Relaxed structures from a DFT study of the gas-phase oxygen transfer Ni(CO)3 + N2O → NiO(CO)3 + N2

They can include metastable forms and fragments. Learned potentials proposed many of the starting structures.

A free molecule (3 C, 1 Ni and 4 O atoms, triplet), relaxed in ωB97X-D3(BJ):
8
pbc="F F F"
Ni 0.288 0.27 -0.275
C -0.787 -0.952 -1.273
O -1.369 -1.632 -1.964
C -0.944 1.292 0.765
O -1.623 1.998 1.331
C 1.238 -0.807 0.982
O 1.902 -1.397 1.682
O 1.294 1.228 -1.248

A free molecule (3 C, 1 Ni and 4 O atoms, singlet), relaxed in ωB97X-D3(BJ):
8
pbc="F F F"
Ni 0.313 0.243 -0.213
C -0.577 -0.969 -1.398
O -1.105 -1.575 -2.194
C -0.811 1.335 0.889
O -1.476 2.075 1.426
C 1.107 -0.942 1.063
O 1.633 -1.62 1.799
O 0.916 1.453 -1.371

The reactants' complex (3 C, 2 N, 1 Ni and 4 O atoms, singlet), relaxed in ωB97X-D3(BJ):
10
pbc="F F F"
Ni 0.443 0.287 0.089
C 1.673 -0.291 -1.124
O 2.493 -0.599 -1.852
C 0.938 -0.063 1.806
O 1.309 -0.233 2.87
C -0.02 2.03 -0.163
O -0.234 3.14 -0.303
N -1.261 -0.815 -0.253
N -2.183 -1.412 -0.438
O -3.159 -2.044 -0.634
